Relaxed structures: Fm-3m NbN(100) on Cmcm CaPtO3(011)

4 cells of NbN(100) on 1 of CaPtO3(011), with [011] along [100]; the film is strained by +0.9% and −1.3% in the plane and +0.4% along its normal. The learned potential PET-MAD placed the film on the substrate, for up to three pairs of terminations. DFT then relaxed up to 6 Å on each side of the interface, with the rest of the substrate held and the rest of the film rigid, and the same atoms of each slab alone.

The interface (16 Ca, 24 N, 24 Nb, 48 O and 16 Pt atoms), relaxed in r2SCAN+rVV10:
128
Lattice="3.142 0 0 0 12.2933 0 0 0 50.4" pbc="T T F"
O 3.141 4.692 7.296
O 1.572 2.18 7.355
O 3.14 7.942 7.75
Ca 1.569 5.943 8.184
Pt 1.567 9.107 8.237
Pt 0.001 3.032 8.289
Ca 1.567 0.005 8.422
O 3.138 10.443 8.516
O 3.137 1.266 9.311
O 1.572 3.839 9.357
O 0.001 6.235 10.194
O 1.572 8.82 10.223
O 1.572 11.92 10.785
Ca 3.141 3.97 11.201
Pt 1.572 7.051 11.207
Pt 3.142 0.864 11.258
Ca 0.001 10.123 11.286
O 1.57 2.077 11.729
O 1.568 5.314 12.218
O 0.001 7.874 12.247
O 1.571 10.197 13.148
O 0 0.469 13.203
O 0 3.634 13.705
Ca 1.571 1.796 14.194
Pt 1.571 4.86 14.187
Ca 1.571 7.924 14.18
Pt 0 11.007 14.187
O 0 6.086 14.669
O 0 9.251 15.171
O 1.571 11.817 15.226
O 0 1.849 16.095
O 1.571 4.415 16.15
O 1.571 7.579 16.652
Pt 1.571 2.659 17.134
Ca 0 5.742 17.141
Pt 0 8.806 17.134
Ca 0 11.869 17.127
O 1.571 10.032 17.616
O 1.571 0.903 18.118
O 0 3.469 18.173
O 1.571 5.794 19.042
O 0 8.36 19.097
O 0 11.525 19.599
Pt 1.571 0.458 20.081
Ca 1.571 3.521 20.074
Pt 0 6.604 20.081
Ca 1.571 9.687 20.088
O 0 1.684 20.563
O 0 4.848 21.065
O 1.571 7.414 21.12
O 1.571 0.012 22.044
O 0 9.739 21.989
O 1.571 3.177 22.546
Ca 0 1.339 23.035
Pt 0 4.403 23.028
Ca 0 7.467 23.021
Pt 1.571 10.549 23.028
O 1.571 5.629 23.51
O 1.571 8.793 24.012
O 0 11.36 24.067
O 1.566 1.347 24.887
O 0.009 3.932 24.964
O 0.002 7.096 25.467
Pt 3.136 2.13 25.92
Ca 1.584 5.199 25.932
Pt 1.574 8.298 25.96
Ca 1.555 11.538 26.028
O 0 9.522 26.53
O 3.125 0.495 27.05
O 1.564 2.877 26.999
O 0.081 5.069 27.853
O 1.546 7.638 27.888
Ca 3.072 2.611 28.786
Pt 1.645 5.85 28.87
Ca 3.061 8.877 28.855
Pt 2.983 11.8 29.577
O 1.39 10.454 29.684
O 1.394 0.848 29.78
O 1.492 4.08 29.874
O 0.171 6.727 29.884
N 2.456 8.628 31.599
N 2.789 2.46 31.67
Nb 1.233 3.913 31.864
Nb 0.782 7.145 31.904
Nb 0.974 10.103 31.93
Nb 1.188 1.035 31.961
N 2.602 5.51 32.14
N 2.571 11.662 32.217
Nb 2.567 2.419 33.932
Nb 2.653 8.572 33.872
N 1.032 3.953 34.115
N 1.078 7.057 34.113
N 1.047 10.094 34.106
N 1.003 0.908 34.173
Nb 2.632 5.506 34.249
Nb 2.584 11.665 34.278
N 2.655 2.467 36.243
N 2.595 8.597 36.194
Nb 1.095 0.962 36.408
Nb 1.08 3.982 36.374
N 2.62 5.545 36.433
Nb 1.014 7.114 36.399
Nb 1.024 10.088 36.401
N 2.633 11.675 36.45
N 1.051 0.908 38.553
Nb 2.622 2.445 38.553
N 1.051 3.982 38.553
Nb 2.622 5.518 38.553
N 1.051 7.055 38.553
Nb 2.622 8.591 38.553
N 1.051 10.128 38.553
Nb 2.622 11.665 38.553
N 2.623 2.445 40.719
N 2.623 5.518 40.719
N 2.623 8.592 40.719
N 2.623 11.665 40.719
Nb 1.051 0.908 40.91
Nb 1.051 3.981 40.91
Nb 1.051 7.054 40.91
Nb 1.051 10.128 40.91
Nb 2.626 2.444 42.833
Nb 2.626 5.518 42.833
Nb 2.626 8.591 42.833
Nb 2.626 11.664 42.833
N 1.058 0.909 43.109
N 1.058 3.982 43.109
N 1.058 7.055 43.109
N 1.058 10.129 43.109

The strained slab of Fm-3m NbN(100) alone (24 N and 24 Nb atoms), relaxed in r2SCAN+rVV10:
48
Lattice="3.142 0 0 0 12.2933 0 0 0 25.6" pbc="T T F"
N 2.532 2.523 7.128
N 2.527 5.596 7.102
N 2.526 8.67 7.13
N 2.529 11.744 7.102
Nb 0.945 0.976 7.458
Nb 0.943 4.071 7.458
Nb 0.936 7.122 7.458
Nb 0.937 10.218 7.458
Nb 2.623 2.522 9.424
Nb 2.624 5.596 9.416
Nb 2.63 8.669 9.425
Nb 2.623 11.742 9.416
N 1.05 0.984 9.559
N 1.05 4.061 9.559
N 1.054 7.131 9.56
N 1.053 10.207 9.56
N 2.484 2.522 11.647
N 2.485 5.596 11.639
N 2.484 8.669 11.647
N 2.485 11.742 11.639
Nb 0.895 0.986 11.808
Nb 0.896 4.058 11.808
Nb 0.896 7.133 11.807
Nb 0.896 10.204 11.807
N 1.216 0.986 13.904
Nb 2.787 2.523 13.904
N 1.216 4.06 13.904
Nb 2.787 5.596 13.904
N 1.216 7.133 13.904
Nb 2.787 8.67 13.904
N 1.216 10.206 13.904
Nb 2.787 11.743 13.904
N 2.788 2.523 16.069
N 2.788 5.596 16.069
N 2.788 8.67 16.069
N 2.788 11.743 16.069
Nb 1.217 0.986 16.261
Nb 1.217 4.059 16.261
Nb 1.217 7.133 16.261
Nb 1.217 10.206 16.261
Nb 2.792 2.522 18.184
Nb 2.792 5.596 18.184
Nb 2.792 8.669 18.184
Nb 2.792 11.742 18.184
N 1.223 0.987 18.46
N 1.223 4.06 18.46
N 1.223 7.133 18.46
N 1.223 10.207 18.46
